Relaxed structures from a DFT study of Au on Mo's site at the 1/2⟨111⟩ screw dislocation in Mo (Im-3m)

They can include metastable forms and reference structures, such as a clean host or a free molecule. Learned potentials proposed many of the starting structures, and made any amorphous part.

The defect in the dipole's cell (AuMo692), relaxed in PBEsol with the first 510 atoms held:
693
Lattice="26.8772 -24.396 1.3538 26.8772 24.396 -1.3538 0 0 8.1315" pbc="T T T"
Mo 27.551 21.079 -1.038
Mo 37.763 12.198 -0.619
Mo 14.741 12.197 -0.55
Mo 18.612 9.994 -0.378
Mo 33.944 9.976 -0.445
Mo 18.611 14.401 -0.379
Mo 33.944 14.419 -0.445
Mo 18.619 5.584 -0.28
Mo 22.465 7.778 -0.258
Mo 30.125 7.75 -0.296
Mo 26.304 9.98 -0.275
Mo 22.466 12.197 -0.3
Mo 30.128 12.197 -0.337
Mo 26.304 14.414 -0.275
Mo 22.464 16.616 -0.258
Mo 30.125 16.645 -0.294
Mo 30.104 3.303 -0.164
Mo 26.291 5.543 -0.197
Mo 26.291 18.851 -0.195
Mo 30.104 21.093 -0.162
Mo 18.591 1.157 -0.052
Mo 9.552 3.385 -0.087
Mo 22.445 3.35 -0.132
Mo 44.13 5.527 -0.096
Mo 26.25 1.105 -0.048
Mo 26.25 23.29 -0.046
Mo 40.315 3.336 0.076
Mo 9.573 7.785 0.066
Mo 33.864 -3.379 0.217
Mo 18.54 -3.298 0.217
Mo 37.721 -1.165 0.218
Mo 14.756 -1.093 0.219
Mo 40.31 7.77 0.152
Mo 46.767 -3.369 0.291
Mo 13.46 5.582 0.335
Mo 13.452 9.99 0.295
Mo 36.489 9.981 0.348
Mo 36.489 14.414 0.348
Mo 42.921 -1.168 0.367
Mo 4.481 -1.073 0.375
Mo 50.574 -1.123 0.409
Mo 36.49 5.544 0.408
Mo 14.707 -5.544 0.492
Mo 46.715 1.072 0.525
Mo 8.275 1.167 0.533
Mo 17.328 7.789 0.514
Mo 32.672 7.75 0.537
Mo 17.321 12.197 0.467
Mo 32.672 12.197 0.495
Mo 32.671 16.646 0.538
Mo 37.745 -9.991 0.606
Mo 37.737 -5.582 0.565
Mo 21.183 9.991 0.593
Mo 28.854 9.975 0.601
Mo 25.027 12.197 0.622
Mo 21.183 14.403 0.593
Mo 28.854 14.42 0.602
Mo 10.887 -7.77 0.749
Mo 36.44 1.092 0.681
Mo 13.476 1.164 0.683
Mo 32.656 3.297 0.683
Mo 17.332 3.379 0.684
Mo 28.844 5.531 0.683
Mo 21.181 5.573 0.682
Mo 25.023 7.767 0.661
Mo 25.022 16.627 0.661
Mo 21.18 18.821 0.681
Mo 28.843 18.864 0.685
Mo 41.624 -7.786 0.834
Mo 10.882 -3.336 0.824
Mo 28.804 1.088 0.845
Mo 24.998 3.333 0.777
Mo 42.866 3.307 0.773
Mo 8.274 5.585 0.841
Mo 24.997 21.062 0.779
Mo 24.946 -1.106 0.948
Mo 21.143 1.14 0.86
Mo 42.856 7.758 0.922
Mo 7.066 -5.528 0.996
Mo 41.644 -3.385 0.987
Mo 32.605 -1.158 0.952
Mo 17.288 -1.068 1.019
Mo 45.495 -5.585 1.072
Mo 39.037 1.108 1.125
Mo 12.16 3.405 1.129
Mo 39.036 5.555 1.128
Mo 12.16 7.783 1.13
Mo 39.037 9.986 1.128
Mo 49.321 -3.351 1.222
Mo 7.031 -1.067 1.238
Mo 17.254 -5.528 1.26
Mo 36.428 -3.385 1.264
Mo 45.468 -1.158 1.301
Mo 35.217 7.758 1.334
Mo 16.033 9.992 1.327
Mo 35.216 12.198 1.302
Mo 16.033 14.403 1.326
Mo 35.217 16.638 1.335
Mo 36.449 -7.785 1.418
Mo 13.438 -3.337 1.432
Mo 3.176 1.141 1.397
Mo 49.269 1.088 1.41
Mo 16.046 5.584 1.418
Mo 31.4 9.973 1.448
Mo 31.4 14.422 1.449
Mo 13.434 -12.198 1.52
Mo 13.433 -7.771 1.506
Mo 35.207 3.307 1.482
Mo 31.394 5.524 1.536
Mo 19.9 7.787 1.502
Mo 23.747 9.985 1.53
Mo 19.897 12.197 1.456
Mo 27.58 12.197 1.513
Mo 23.747 14.409 1.53
Mo 19.899 16.607 1.502
Mo 31.394 18.871 1.538
Mo 40.328 -9.991 1.648
Mo 41.633 1.091 1.572
Mo 10.846 1.166 1.581
Mo 45.417 3.297 1.571
Mo 6.988 3.379 1.576
Mo 19.891 3.368 1.649
Mo 23.737 5.558 1.61
Mo 27.576 7.757 1.552
Mo 27.576 16.637 1.553
Mo 23.736 18.836 1.611
Mo 40.336 -5.583 1.687
Mo 31.358 1.073 1.729
Mo 16.045 1.166 1.726
Mo 27.551 3.316 1.671
Mo 27.551 21.079 1.672
Mo 27.5 -23.273 1.845
Mo 9.613 -5.544 1.763
Mo 27.5 -1.123 1.845
Mo 23.697 1.122 1.766
Mo 41.583 5.543 1.848
Mo 44.204 -7.79 1.866
Mo 35.151 -1.167 1.885
Mo 19.838 -1.074 1.882
Mo 10.861 5.582 1.923
Mo 41.585 9.981 1.909
Mo 44.208 -3.379 2.035
Mo 5.78 -3.297 2.04
Mo 40.35 -1.167 2.029
Mo 9.564 -1.092 2.039
Mo 15.989 -3.308 2.129
Mo 37.763 7.77 2.105
Mo 37.763 12.198 2.091
Mo 35.15 -5.585 2.193
Mo 1.927 -1.089 2.201
Mo 48.02 -1.142 2.214
Mo 37.759 3.336 2.178
Mo 14.747 7.785 2.193
Mo 14.741 12.197 2.161
Mo 15.98 -7.759 2.277
Mo 51.823 1.105 2.303
Mo 5.729 1.157 2.31
Mo 14.768 3.384 2.347
Mo 18.612 9.994 2.332
Mo 33.944 9.976 2.265
Mo 18.611 14.401 2.332
Mo 33.944 14.419 2.266
Mo 44.165 1.067 2.373
Mo 33.943 5.527 2.351
Mo 18.619 5.584 2.431
Mo 30.125 7.75 2.415
Mo 26.304 9.98 2.436
Mo 22.466 12.197 2.411
Mo 30.128 12.197 2.373
Mo 26.304 14.414 2.436
Mo 30.125 16.645 2.417
Mo 39.037 -12.198 2.483
Mo 12.16 -9.986 2.483
Mo 39.036 -7.784 2.481
Mo 12.16 -5.555 2.483
Mo 39.037 -3.406 2.482
Mo 12.159 -1.109 2.486
Mo 30.104 3.303 2.546
Mo 26.291 5.543 2.514
Mo 22.465 7.778 2.452
Mo 22.464 16.616 2.452
Mo 26.291 18.851 2.515
Mo 30.104 21.093 2.549
Mo 33.908 1.067 2.592
Mo 9.552 3.385 2.624
Mo 22.445 3.35 2.579
Mo 44.13 5.527 2.615
Mo 26.25 1.105 2.663
Mo 18.591 1.157 2.659
Mo 26.25 23.29 2.665
Mo 42.922 -5.586 2.769
Mo 8.331 -3.307 2.838
Mo 22.392 -1.089 2.766
Mo 30.053 -1.141 2.751
Mo 40.315 3.336 2.786
Mo 9.573 7.785 2.777
Mo 33.864 -3.379 2.928
Mo 18.54 -3.298 2.928
Mo 37.721 -1.165 2.929
Mo 14.756 -1.093 2.93
Mo 40.31 7.77 2.862
Mo 46.767 -3.369 3.001
Mo 13.46 5.582 3.046
Mo 13.452 9.99 3.005
Mo 42.921 -1.168 3.078
Mo 4.481 -1.073 3.086
Mo 50.574 -1.123 3.12
Mo 36.49 5.544 3.118
Mo 36.489 9.981 3.058
Mo 36.489 14.414 3.059
Mo 14.707 -5.544 3.203
Mo 46.715 1.072 3.236
Mo 8.275 1.167 3.243
Mo 17.328 7.789 3.224
Mo 32.672 7.75 3.247
Mo 17.321 12.197 3.178
Mo 32.672 12.197 3.205
Mo 32.671 16.646 3.249
Mo 37.745 -14.406 3.317
Mo 14.708 -9.982 3.263
Mo 37.745 -9.991 3.316
Mo 37.737 -5.582 3.276
Mo 21.183 9.991 3.303
Mo 28.854 9.975 3.312
Mo 25.027 12.197 3.332
Mo 21.183 14.403 3.303
Mo 28.854 14.42 3.313
Mo 36.441 1.092 3.392
Mo 13.476 1.164 3.394
Mo 32.656 3.297 3.394
Mo 17.332 3.379 3.394
Mo 28.844 5.531 3.393
Mo 21.181 5.573 3.393
Mo 25.023 7.767 3.371
Mo 25.022 16.627 3.372
Mo 21.18 18.821 3.392
Mo 28.844 18.864 3.396
Mo 10.887 -7.77 3.459
Mo 41.624 -7.786 3.545
Mo 10.882 -3.336 3.535
Mo 24.998 3.333 3.488
Mo 42.866 3.307 3.483
Mo 24.997 21.062 3.489
Mo 21.143 1.14 3.571
Mo 28.804 1.088 3.556
Mo 8.274 5.585 3.552
Mo 42.856 7.758 3.633
Mo 7.066 -5.528 3.707
Mo 41.644 -3.385 3.697
Mo 32.605 -1.158 3.663
Mo 17.288 -1.068 3.73
Mo 24.946 -1.106 3.658
Mo 45.495 -5.585 3.782
Mo 39.037 1.108 3.835
Mo 12.16 3.405 3.839
Mo 39.036 5.555 3.839
Mo 12.16 7.783 3.84
Mo 39.037 9.986 3.839
Mo 49.321 -3.351 3.932
Mo 7.031 -1.067 3.949
Mo 17.254 -5.528 3.97
Mo 36.429 -3.385 3.975
Mo 45.468 -1.158 4.011
Mo 35.217 7.758 4.045
Mo 16.033 9.992 4.037
Mo 35.216 12.198 4.013
Mo 16.033 14.403 4.036
Mo 35.217 16.638 4.045
Mo 36.449 -7.785 4.129
Mo 13.438 -3.337 4.143
Mo 3.176 1.141 4.108
Mo 49.269 1.088 4.12
Mo 16.046 5.584 4.129
Mo 13.434 -12.198 4.23
Mo 13.433 -7.771 4.217
Mo 35.207 3.307 4.193
Mo 31.394 5.524 4.246
Mo 19.9 7.787 4.213
Mo 23.747 9.985 4.24
Mo 31.4 9.973 4.158
Mo 19.897 12.197 4.166
Mo 27.58 12.197 4.223
Mo 23.747 14.409 4.24
Mo 31.4 14.422 4.159
Mo 19.899 16.607 4.212
Mo 31.394 18.871 4.248
Mo 41.633 1.091 4.283
Mo 10.846 1.166 4.292
Mo 45.417 3.297 4.281
Mo 6.988 3.379 4.286
Mo 23.737 5.558 4.321
Mo 27.576 7.757 4.262
Mo 27.576 16.637 4.264
Mo 23.736 18.836 4.321
Mo 40.328 -9.991 4.359
Mo 40.336 -5.583 4.398
Mo 31.358 1.073 4.439
Mo 16.045 1.166 4.437
Mo 27.551 3.316 4.381
Mo 19.891 3.368 4.359
Mo 27.551 21.079 4.383
Mo 9.613 -5.544 4.473
Mo 23.697 1.122 4.476
Mo 27.5 -23.273 4.556
Mo 44.204 -7.79 4.576
Mo 35.151 -1.167 4.596
Mo 19.838 -1.074 4.593
Mo 27.5 -1.123 4.556
Mo 41.583 5.543 4.558
Mo 10.861 5.582 4.634
Mo 41.585 9.981 4.619
Mo 44.209 -3.379 4.746
Mo 40.351 -1.167 4.739
Mo 9.564 -1.092 4.749
Mo 5.78 -3.298 4.751
Mo 15.989 -3.308 4.839
Mo 37.763 7.77 4.815
Mo 37.763 12.198 4.802
Mo 35.15 -5.585 4.903
Mo 1.927 -1.089 4.911
Mo 48.02 -1.142 4.924
Mo 37.759 3.336 4.889
Mo 14.747 7.785 4.903
Mo 14.741 12.197 4.871
Mo 15.98 -7.759 4.987
Mo 51.823 1.105 5.013
Mo 5.729 1.157 5.021
Mo 18.612 9.994 5.043
Mo 33.944 9.976 4.976
Mo 18.611 14.401 5.042
Mo 33.944 14.419 4.976
Mo 44.165 1.067 5.083
Mo 14.768 3.384 5.058
Mo 33.943 5.527 5.062
Mo 18.619 5.584 5.141
Mo 30.125 7.75 5.125
Mo 26.304 9.98 5.146
Mo 22.466 12.197 5.121
Mo 30.128 12.197 5.084
Mo 26.304 14.414 5.146
Mo 30.125 16.645 5.127
Mo 39.037 -12.198 5.193
Mo 12.16 -9.986 5.193
Mo 39.036 -7.784 5.192
Mo 12.16 -5.555 5.193
Mo 39.037 -3.406 5.193
Mo 12.159 -1.109 5.196
Mo 26.291 5.543 5.224
Mo 22.465 7.778 5.163
Mo 22.464 16.616 5.163
Mo 26.291 18.851 5.226
Mo 33.908 1.067 5.302
Mo 30.104 3.303 5.257
Mo 9.552 3.385 5.334
Mo 22.445 3.35 5.289
Mo 44.13 5.527 5.325
Mo 30.104 21.093 5.259
Mo 26.25 1.105 5.373
Mo 18.591 1.157 5.369
Mo 26.25 23.29 5.375
Mo 42.922 -5.586 5.48
Mo 8.331 -3.307 5.549
Mo 22.392 -1.089 5.476
Mo 30.053 -1.141 5.462
Mo 40.315 3.336 5.497
Mo 9.573 7.785 5.487
Mo 33.864 -3.379 5.638
Mo 18.54 -3.298 5.638
Mo 37.721 -1.164 5.639
Mo 14.756 -1.093 5.64
Mo 40.31 7.77 5.573
Mo 46.767 -3.369 5.712
Mo 13.452 9.99 5.716
Mo 42.921 -1.168 5.788
Mo 4.481 -1.073 5.796
Mo 50.574 -1.123 5.83
Mo 36.49 5.544 5.829
Mo 13.46 5.582 5.756
Mo 36.489 9.981 5.769
Mo 36.489 14.414 5.769
Mo 14.707 -5.544 5.913
Mo 46.715 1.072 5.946
Mo 17.328 7.789 5.935
Mo 17.321 12.197 5.888
Mo 32.672 12.197 5.916
Mo 37.745 -14.406 6.027
Mo 14.708 -9.982 5.973
Mo 37.745 -9.991 6.027
Mo 37.737 -5.582 5.986
Mo 8.275 1.167 5.954
Mo 32.672 7.75 5.958
Mo 21.183 9.991 6.014
Mo 28.854 9.975 6.022
Mo 25.027 12.197 6.043
Mo 21.183 14.403 6.014
Mo 28.854 14.42 6.024
Mo 32.671 16.646 5.96
Mo 36.44 1.092 6.102
Mo 13.476 1.164 6.105
Mo 32.656 3.297 6.104
Mo 17.332 3.379 6.105
Mo 28.844 5.531 6.104
Mo 21.181 5.573 6.103
Mo 25.023 7.767 6.082
Mo 25.022 16.627 6.083
Mo 21.18 18.821 6.103
Mo 28.844 18.864 6.107
Mo 10.887 -7.77 6.17
Mo 10.882 -3.336 6.245
Mo 24.998 3.333 6.198
Mo 42.866 3.307 6.194
Mo 24.997 21.062 6.2
Mo 41.624 -7.786 6.255
Mo 21.143 1.14 6.281
Mo 28.804 1.088 6.266
Mo 8.274 5.585 6.262
Mo 42.856 7.758 6.343
Mo 7.066 -5.528 6.417
Mo 41.644 -3.385 6.408
Mo 32.605 -1.158 6.374
Mo 17.288 -1.068 6.44
Mo 24.946 -1.106 6.369
Mo 45.495 -5.585 6.493
Mo 39.037 1.108 6.546
Mo 39.036 5.555 6.55
Mo 39.037 9.986 6.549
Mo 49.321 -3.351 6.643
Mo 12.16 3.405 6.55
Mo 12.16 7.783 6.551
Mo 17.254 -5.528 6.681
Mo 36.428 -3.385 6.685
Mo 45.468 -1.158 6.722
Mo 7.031 -1.067 6.659
Mo 16.033 9.992 6.748
Mo 35.216 12.198 6.724
Mo 16.033 14.403 6.747
Mo 36.449 -7.785 6.839
Mo 3.176 1.141 6.819
Mo 49.269 1.088 6.83
Mo 16.046 5.584 6.839
Mo 35.217 7.758 6.756
Mo 35.217 16.638 6.756
Mo 13.434 -12.198 6.941
Mo 13.433 -7.771 6.927
Mo 13.438 -3.337 6.854
Mo 35.207 3.307 6.903
Mo 19.9 7.787 6.924
Mo 31.4 9.973 6.869
Mo 19.897 12.197 6.877
Mo 27.58 12.197 6.934
Mo 31.4 14.422 6.87
Mo 19.899 16.607 6.923
Mo 41.633 1.091 6.994
Mo 10.846 1.166 7.003
Mo 45.417 3.297 6.992
Mo 6.988 3.379 6.997
Mo 31.394 5.524 6.957
Mo 23.737 5.558 7.032
Mo 27.576 7.757 6.973
Mo 23.747 9.985 6.951
Mo 23.747 14.409 6.951
Mo 27.576 16.637 6.974
Mo 23.736 18.836 7.032
Mo 31.394 18.871 6.959
Mo 40.328 -9.991 7.069
Mo 40.336 -5.583 7.108
Mo 31.358 1.073 7.149
Mo 16.045 1.166 7.148
Mo 27.551 3.316 7.092
Mo 19.891 3.368 7.07
Mo 9.613 -5.544 7.184
Mo 23.697 1.122 7.187
Mo 27.5 -23.273 7.266
Mo 44.204 -7.79 7.287
Mo 35.152 -1.167 7.306
Mo 19.838 -1.074 7.304
Mo 27.5 -1.123 7.266
Mo 41.583 5.543 7.269
Mo 10.861 5.582 7.345
Mo 41.585 9.981 7.329
Mo 40.351 -1.167 7.449
Mo 44.209 -3.379 7.457
Mo 5.78 -3.297 7.462
Mo 15.989 -3.308 7.55
Mo 9.564 -1.092 7.46
Mo 37.763 7.77 7.526
Mo 35.15 -5.585 7.614
Mo 1.927 -1.089 7.622
Mo 48.02 -1.142 7.634
Mo 37.759 3.336 7.599
Mo 14.747 7.785 7.614
Mo 15.98 -7.759 7.698
Mo 51.823 1.105 7.724
Mo 5.729 1.157 7.732
Mo 44.165 1.067 7.793
Mo 14.768 3.384 7.769
Mo 33.943 5.527 7.772
Mo 39.037 -12.198 7.903
Mo 12.16 -9.986 7.904
Mo 39.036 -7.784 7.902
Mo 12.16 -5.555 7.904
Mo 39.037 -3.406 7.904
Mo 12.159 -1.109 7.907
Mo 33.908 1.067 8.012
Mo 42.922 -5.586 8.191
Mo 22.392 -1.089 8.187
Mo 30.053 -1.141 8.172
Mo 8.33 -3.307 8.26
Mo 37.745 -14.406 8.737
Mo 14.708 -9.982 8.684
Mo 4.431 3.367 0.61
Mo 46.68 5.524 0.719
Mo 28.753 -3.349 1.032
Mo 24.904 -18.853 1.094
Mo 24.904 -5.543 1.096
Mo 21.092 -3.305 1.065
Mo 32.58 -18.813 1.182
Mo 21.071 -16.647 1.193
Mo 28.741 -16.634 1.152
Mo 24.909 -14.387 1.194
Mo 21.052 -12.198 1.233
Mo 28.693 -12.198 1.223
Mo 24.909 -10.01 1.194
Mo 28.741 -7.762 1.152
Mo 21.071 -7.75 1.195
Mo 32.579 -5.583 1.18
Mo 17.251 -14.42 1.345
Mo 32.586 -14.402 1.278
Mo 17.251 -9.977 1.345
Mo 32.586 -9.995 1.278
Mo 36.456 -12.198 1.45
Mo 23.646 -21.08 1.938
Mo 23.645 -3.317 1.94
Mo 27.46 -18.837 2
Mo 27.459 -5.559 2.001
Mo 31.307 -3.367 1.962
Mo 23.619 -16.643 2.053
Mo 31.296 -16.608 2.109
Mo 27.481 -14.471 2.056
Mo 23.553 -12.198 2.08
Mo 27.481 -9.924 2.056
Mo 23.618 -7.754 2.055
Mo 31.296 -7.788 2.109
Mo 19.802 -5.525 2.076
Mo 19.797 -14.422 2.162
Mo 31.305 -12.198 2.152
Mo 19.798 -9.974 2.163
Mo 35.164 -14.404 2.286
Mo 15.979 -12.198 2.309
Mo 35.164 -9.993 2.285
Mo 47.969 3.301 2.418
Mo 26.199 -21.063 2.832
Mo 26.198 -3.333 2.833
Mo 22.352 -18.867 2.927
Mo 30.018 -18.824 2.928
Mo 26.174 -16.636 2.947
Mo 26.173 -7.76 2.948
Mo 30.017 -5.572 2.928
Mo 22.352 -5.53 2.929
Mo 22.336 -14.425 3.009
Mo 30.02 -14.408 3.019
Au 26.189 -12.198 2.995
Mo 22.336 -9.972 3.01
Mo 30.02 -9.988 3.019
Mo 18.524 -16.647 3.072
Mo 33.87 -16.607 3.098
Mo 18.523 -12.198 3.114
Mo 33.878 -12.198 3.144
Mo 18.524 -7.75 3.074
Mo 33.869 -7.79 3.097
Mo 4.43 3.368 3.32
Mo 46.679 5.523 3.43
Mo 28.753 -21.046 3.742
Mo 28.751 -3.35 3.742
Mo 24.906 -18.851 3.805
Mo 24.905 -5.545 3.807
Mo 21.091 -3.303 3.775
Mo 32.579 -18.812 3.892
Mo 21.071 -16.645 3.904
Mo 28.735 -16.621 3.872
Mo 24.857 -14.471 3.903
Mo 28.802 -12.198 3.936
Mo 24.857 -9.925 3.904
Mo 21.072 -7.751 3.906
Mo 28.734 -7.775 3.872
Mo 32.578 -5.584 3.89
Mo 32.585 -14.402 3.989
Mo 21.066 -12.198 3.951
Mo 32.585 -9.994 3.989
Mo 17.253 -14.42 4.055
Mo 17.253 -9.977 4.056
Mo 36.458 -12.198 4.16
Mo 23.645 -21.082 4.648
Mo 27.461 -18.837 4.71
Mo 27.461 -5.559 4.711
Mo 31.306 -3.369 4.673
Mo 23.644 -3.315 4.651
Mo 23.612 -16.653 4.773
Mo 31.297 -16.61 4.82
Mo 27.431 -14.378 4.769
Mo 23.65 -12.198 4.789
Mo 27.43 -10.017 4.769
Mo 31.297 -7.786 4.82
Mo 23.611 -7.743 4.774
Mo 19.801 -5.524 4.786
Mo 19.795 -14.422 4.873
Mo 31.319 -12.198 4.872
Mo 19.796 -9.974 4.874
Mo 35.166 -14.403 4.996
Mo 15.982 -12.198 5.019
Mo 35.166 -9.993 4.995
Mo 47.97 3.303 5.129
Mo 26.199 -21.062 5.542
Mo 26.198 -3.334 5.544
Mo 22.351 -18.868 5.639
Mo 30.017 -18.823 5.639
Mo 30.017 -5.573 5.638
Mo 22.351 -5.529 5.641
Mo 26.176 -16.631 5.66
Mo 22.338 -14.421 5.722
Mo 30.017 -14.409 5.732
Mo 22.338 -9.975 5.723
Mo 30.017 -9.988 5.732
Mo 26.176 -7.764 5.661
Mo 18.526 -16.647 5.783
Mo 33.87 -16.606 5.809
Mo 18.524 -12.198 5.826
Mo 26.169 -12.198 5.76
Mo 18.526 -7.75 5.785
Mo 33.869 -7.791 5.808
Mo 33.877 -12.198 5.858
Mo 4.429 3.369 6.031
Mo 46.678 5.523 6.141
Mo 28.753 -21.048 6.452
Mo 24.904 -18.854 6.515
Mo 24.904 -5.542 6.517
Mo 21.093 -3.305 6.485
Mo 28.751 -3.348 6.452
Mo 32.581 -18.812 6.601
Mo 21.071 -16.648 6.614
Mo 28.726 -16.605 6.571
Mo 24.889 -14.422 6.599
Mo 28.74 -12.198 6.627
Mo 24.888 -9.974 6.599
Mo 28.725 -7.791 6.571
Mo 21.071 -7.749 6.616
Mo 32.58 -5.584 6.6
Mo 32.588 -14.401 6.7
Mo 21.082 -12.198 6.651
Mo 32.587 -9.995 6.699
Mo 17.251 -14.421 6.764
Mo 17.251 -9.976 6.765
Mo 36.455 -12.198 6.871
Mo 23.646 -21.082 7.36
Mo 27.462 -18.838 7.421
Mo 27.462 -5.558 7.422
Mo 31.305 -3.37 7.384
Mo 23.646 -3.315 7.362
Mo 23.627 -16.627 7.485
Mo 31.298 -16.61 7.53
Mo 27.453 -14.418 7.497
Mo 23.609 -12.198 7.517
Mo 27.453 -9.978 7.497
Mo 23.627 -7.77 7.487
Mo 31.298 -7.786 7.53
Mo 19.8 -5.524 7.497
Mo 19.795 -14.423 7.583
Mo 31.286 -12.198 7.584
Mo 19.795 -9.974 7.585
Mo 35.165 -14.405 7.707
Mo 15.982 -12.198 7.73
Mo 35.165 -9.992 7.706
Mo 47.97 3.303 7.84
Mo 26.2 -21.062 8.252
Mo 22.352 -18.866 8.347
Mo 30.018 -18.824 8.346
Mo 30.017 -5.572 8.346
Mo 22.352 -5.53 8.349
Mo 26.199 -3.334 8.254
Mo 26.172 -16.633 8.366
Mo 22.34 -14.425 8.427
Mo 30.018 -14.404 8.437
Mo 26.169 -12.198 8.354
Mo 22.34 -9.972 8.428
Mo 30.018 -9.992 8.437
Mo 26.172 -7.763 8.367
Mo 18.525 -16.646 8.493
Mo 33.869 -16.607 8.519
Mo 18.522 -12.198 8.534
Mo 18.525 -7.751 8.495
Mo 33.868 -7.79 8.518
Mo 33.878 -12.198 8.565
Mo 28.754 -21.047 9.163
